Relaxed crystal structures

U2Pd2In (P4/mbm), relaxed in r2SCAN:
{"group": "P4/mbm", "cell": {"a": 7.682, "c": 3.864}, "sites": [["U", "4g", 0.1726, 0.6726, 0], ["Pd", "4h", 0.3695, 0.8695, 0.5], ["In", "2b", 0, 0, 0.5]]}
